Relaxed structures: P-3m1 NiTe2(0001) on I-42d CuAlTe2(110)

12 cells of NiTe2(0001) on 3 of CuAlTe2(110), with [11-20] along [1-11]; the film is strained by +4.0% and −4.7% in the plane and +1.1% along its normal. The learned potential PET-MAD placed the film on the substrate, for up to three pairs of terminations. DFT then relaxed up to 6 Å on each side of the interface, with the rest of the substrate held and the rest of the film rigid, and the same atoms of each slab alone.

The interface (27 Al, 27 Cu, 36 Ni and 126 Te atoms), relaxed in r2SCAN+rVV10:
216
Lattice="7.3394 0 0 0.1212 20.8014 0 0 0 48" pbc="T T F"
Te 7.248 2.566 7.234
Te 4.842 9.5 7.234
Te 2.436 16.433 7.234
Te 2.344 6.087 7.576
Te 7.277 13.021 7.576
Te 4.871 19.955 7.576
Cu 6.935 0.307 8.275
Cu 4.529 7.241 8.275
Cu 2.123 14.175 8.275
Al 1.873 3.648 8.367
Al 6.806 10.582 8.367
Al 4.4 17.515 8.367
Cu 6.497 3.397 9.527
Cu 4.091 10.33 9.527
Cu 1.685 17.264 9.527
Al 3.651 0.074 9.739
Te 6.152 5.999 9.748
Al 1.245 7.007 9.739
Te 3.746 12.933 9.748
Al 6.178 13.941 9.739
Te 1.34 19.867 9.748
Te 3.84 2.682 9.765
Te 1.434 9.616 9.765
Te 6.367 16.549 9.765
Te 0.058 2.599 11.827
Cu 2.492 3.472 11.809
Te 4.991 9.533 11.827
Cu 0.086 10.406 11.809
Te 2.585 16.466 11.827
Cu 5.019 17.339 11.809
Te 2.444 6.05 11.899
Al 4.923 6.899 11.87
Te 7.377 12.984 11.899
Al 2.517 13.833 11.87
Te 4.971 19.918 11.899
Al 7.45 20.767 11.87
Te 3.663 2.569 13.948
Te 1.257 9.503 13.948
Te 6.19 16.437 13.948
Cu 3.67 0 13.986
Al 6.136 3.467 13.986
Te 6.173 6.098 14.024
Cu 1.264 6.934 13.986
Al 3.73 10.401 13.986
Te 3.767 13.032 14.024
Cu 6.197 13.868 13.986
Al 1.324 17.334 13.986
Te 1.361 19.966 14.024
Cu 0 0 16.114
Al 2.467 3.467 16.114
Te 2.504 6.098 16.076
Cu 4.933 6.934 16.114
Al 0.061 10.401 16.114
Te 0.098 13.032 16.076
Cu 2.527 13.868 16.114
Al 4.994 17.334 16.114
Te 5.031 19.966 16.076
Te 7.333 2.569 16.152
Te 4.926 9.503 16.152
Te 2.52 16.437 16.152
Al 3.67 0 18.241
Cu 6.136 3.467 18.241
Te 6.13 6.036 18.203
Al 1.264 6.934 18.241
Cu 3.73 10.401 18.241
Te 3.724 12.97 18.203
Al 6.197 13.868 18.241
Cu 1.324 17.334 18.241
Te 1.317 19.904 18.203
Te 3.707 2.631 18.279
Te 1.301 9.565 18.279
Te 6.234 16.499 18.279
Te 0.068 2.629 20.293
Te 4.95 9.541 20.29
Al 2.522 13.885 20.345
Te 2.604 16.507 20.282
Cu 2.501 3.452 20.41
Te 2.448 6.029 20.405
Al 4.932 6.916 20.394
Cu 7.375 10.383 20.375
Te 7.401 12.954 20.374
Cu 5.031 17.344 20.388
Te 5.029 19.911 20.401
Al 0.179 20.795 20.418
Al 6.158 3.482 22.433
Cu 1.209 6.991 22.415
Al 3.62 10.387 22.382
Cu 6.189 13.924 22.379
Cu 3.756 0.007 22.494
Te 3.702 2.571 22.516
Te 1.144 9.549 22.537
Te 3.782 13.013 22.473
Te 6.241 16.473 22.479
Al 1.388 17.326 22.451
Te 6.147 6.111 22.606
Te 1.459 19.952 22.587
Cu 2.138 13.952 24.114
Te 0.093 2.499 24.477
Te 2.388 6.196 24.512
Te 4.788 9.54 24.522
Te 5.152 19.965 24.532
Al 2.458 3.633 24.609
Al 7.175 10.603 24.63
Te 7.164 13.172 24.608
Te 2.623 16.397 24.552
Cu 4.786 6.975 24.653
Al 5.138 17.358 24.733
Cu 0.253 20.727 24.771
Te 6.489 17.201 27.096
Te 2.937 3.417 27.268
Te 4.859 6.933 27.301
Te 1.132 20.734 27.283
Te 1.125 6.937 27.378
Te 6.776 10.4 27.365
Te 2.947 10.454 27.401
Te 4.732 13.891 27.402
Te 6.585 3.486 27.493
Te 1.191 13.89 27.518
Te 4.838 20.782 27.503
Te 2.964 17.386 27.652
Ni 2.984 8.16 28.635
Ni 2.849 1.214 28.666
Ni 6.6 1.224 28.709
Ni 1.122 4.693 28.675
Ni 4.739 4.716 28.666
Ni 6.631 8.166 28.691
Ni 4.799 11.646 28.675
Ni 6.596 15.077 28.67
Ni 1.154 11.623 28.769
Ni 2.985 15.105 28.847
Ni 1.18 18.63 28.805
Ni 4.882 18.551 28.77
Te 6.594 5.917 29.914
Te 4.727 2.429 29.97
Te 2.938 5.93 30.019
Te 1.149 9.32 29.988
Te 4.79 9.395 30.012
Te 2.978 12.841 30.032
Te 6.622 12.838 30.023
Te 1.073 16.342 30.008
Te 1.083 2.468 30.069
Te 4.849 16.323 30.103
Te 3.05 19.83 30.073
Te 6.717 19.809 30.067
Te 1.066 0.476 32.772
Te 4.736 0.476 32.772
Te 2.921 3.943 32.772
Te 6.591 3.943 32.772
Te 1.106 7.41 32.772
Te 4.776 7.41 32.772
Te 2.961 10.877 32.772
Te 6.631 10.877 32.772
Te 1.147 14.343 32.772
Te 4.816 14.343 32.772
Te 3.002 17.81 32.772
Te 6.671 17.81 32.772
Ni 2.906 1.679 34.088
Ni 6.575 1.679 34.088
Ni 1.091 5.146 34.088
Ni 4.761 5.146 34.088
Ni 2.946 8.613 34.088
Ni 6.616 8.613 34.088
Ni 1.131 12.08 34.088
Ni 4.801 12.08 34.088
Ni 2.986 15.547 34.088
Ni 6.656 15.547 34.088
Ni 1.172 19.014 34.088
Ni 4.841 19.014 34.088
Te 1.075 2.883 35.404
Te 4.745 2.883 35.404
Te 2.93 6.349 35.404
Te 6.6 6.349 35.404
Te 1.116 9.816 35.404
Te 4.785 9.816 35.404
Te 2.971 13.283 35.404
Te 6.64 13.283 35.404
Te 1.156 16.75 35.404
Te 4.826 16.75 35.404
Te 3.011 20.217 35.404
Te 6.681 20.217 35.404
Te 1.052 0.722 38.144
Te 4.722 0.722 38.144
Te 2.907 4.189 38.144
Te 6.577 4.189 38.144
Te 1.092 7.656 38.144
Te 4.762 7.656 38.144
Te 2.947 11.123 38.144
Te 6.617 11.123 38.144
Te 1.133 14.59 38.144
Te 4.803 14.59 38.144
Te 2.988 18.057 38.144
Te 6.657 18.057 38.144
Ni 2.892 1.943 39.436
Ni 6.562 1.943 39.436
Ni 1.077 5.41 39.436
Ni 4.747 5.41 39.436
Ni 2.933 8.877 39.436
Ni 6.602 8.877 39.436
Ni 1.118 12.344 39.436
Ni 4.788 12.344 39.436
Ni 2.973 15.81 39.436
Ni 6.643 15.81 39.436
Ni 1.158 19.277 39.436
Ni 4.828 19.277 39.436
Te 1.061 3.169 40.774
Te 4.731 3.169 40.774
Te 2.916 6.636 40.774
Te 6.586 6.636 40.774
Te 1.101 10.103 40.774
Te 4.771 10.103 40.774
Te 2.956 13.57 40.774
Te 6.626 13.57 40.774
Te 1.142 17.036 40.774
Te 4.811 17.036 40.774
Te 2.997 20.503 40.774
Te 6.666 20.503 40.774

The strained slab of P-3m1 NiTe2(0001) alone (36 Ni and 72 Te atoms), relaxed in r2SCAN+rVV10:
108
Lattice="7.3394 0 0 0.1212 20.8014 0 0 0 26.88" pbc="T T F"
Te 2.931 3.461 6.77
Te 6.601 3.461 6.77
Te 1.117 6.927 6.77
Te 4.786 6.928 6.77
Te 2.971 10.394 6.77
Te 6.641 10.394 6.77
Te 1.157 13.861 6.77
Te 4.827 13.861 6.77
Te 3.012 17.328 6.77
Te 6.682 17.328 6.77
Te 1.197 20.795 6.77
Te 4.867 20.795 6.77
Ni 2.914 1.205 8.089
Ni 6.584 1.205 8.089
Ni 1.1 4.672 8.089
Ni 4.769 4.672 8.089
Ni 2.955 8.139 8.089
Ni 6.624 8.139 8.089
Ni 1.14 11.606 8.09
Ni 4.81 11.605 8.09
Ni 2.995 15.072 8.089
Ni 6.665 15.073 8.089
Ni 1.18 18.539 8.089
Ni 4.85 18.539 8.089
Te 1.083 2.41 9.38
Te 4.753 2.41 9.38
Te 2.938 5.877 9.38
Te 6.608 5.877 9.38
Te 1.123 9.344 9.38
Te 4.793 9.344 9.38
Te 2.979 12.811 9.38
Te 6.648 12.811 9.38
Te 1.164 16.278 9.38
Te 4.834 16.278 9.38
Te 3.019 19.745 9.38
Te 6.689 19.745 9.38
Te 1.063 0.335 12.127
Te 4.733 0.335 12.127
Te 2.919 3.802 12.127
Te 6.588 3.802 12.127
Te 1.104 7.269 12.127
Te 4.774 7.269 12.127
Te 2.959 10.735 12.127
Te 6.629 10.735 12.127
Te 1.144 14.202 12.127
Te 4.814 14.202 12.127
Te 2.999 17.669 12.127
Te 6.669 17.669 12.127
Ni 2.903 1.538 13.443
Ni 6.573 1.538 13.443
Ni 1.089 5.005 13.443
Ni 4.758 5.005 13.443
Ni 2.944 8.472 13.443
Ni 6.613 8.472 13.443
Ni 1.129 11.939 13.443
Ni 4.799 11.939 13.443
Ni 2.984 15.406 13.443
Ni 6.654 15.406 13.443
Ni 1.169 18.873 13.443
Ni 4.839 18.873 13.443
Te 1.073 2.741 14.759
Te 4.742 2.741 14.759
Te 2.928 6.208 14.759
Te 6.598 6.208 14.759
Te 1.113 9.675 14.759
Te 4.783 9.675 14.759
Te 2.968 13.142 14.759
Te 6.638 13.142 14.759
Te 1.154 16.609 14.759
Te 4.823 16.609 14.759
Te 3.009 20.076 14.759
Te 6.678 20.076 14.759
Te 1.05 0.581 17.499
Te 4.719 0.581 17.499
Te 2.905 4.048 17.499
Te 6.574 4.048 17.499
Te 1.09 7.515 17.499
Te 4.76 7.515 17.499
Te 2.945 10.982 17.499
Te 6.615 10.982 17.499
Te 1.13 14.449 17.499
Te 4.8 14.449 17.499
Te 2.985 17.915 17.499
Te 6.655 17.915 17.499
Ni 2.89 1.802 18.791
Ni 6.559 1.802 18.791
Ni 1.075 5.269 18.791
Ni 4.745 5.269 18.791
Ni 2.93 8.736 18.791
Ni 6.6 8.736 18.791
Ni 1.115 12.202 18.791
Ni 4.785 12.202 18.791
Ni 2.97 15.669 18.791
Ni 6.64 15.669 18.791
Ni 1.156 19.136 18.791
Ni 4.826 19.136 18.791
Te 1.058 3.028 20.129
Te 4.728 3.028 20.129
Te 2.913 6.495 20.129
Te 6.583 6.495 20.129
Te 1.099 9.961 20.129
Te 4.769 9.961 20.129
Te 2.954 13.428 20.129
Te 6.624 13.428 20.129
Te 1.139 16.895 20.129
Te 4.809 16.895 20.129
Te 2.994 20.362 20.129
Te 6.664 20.362 20.129
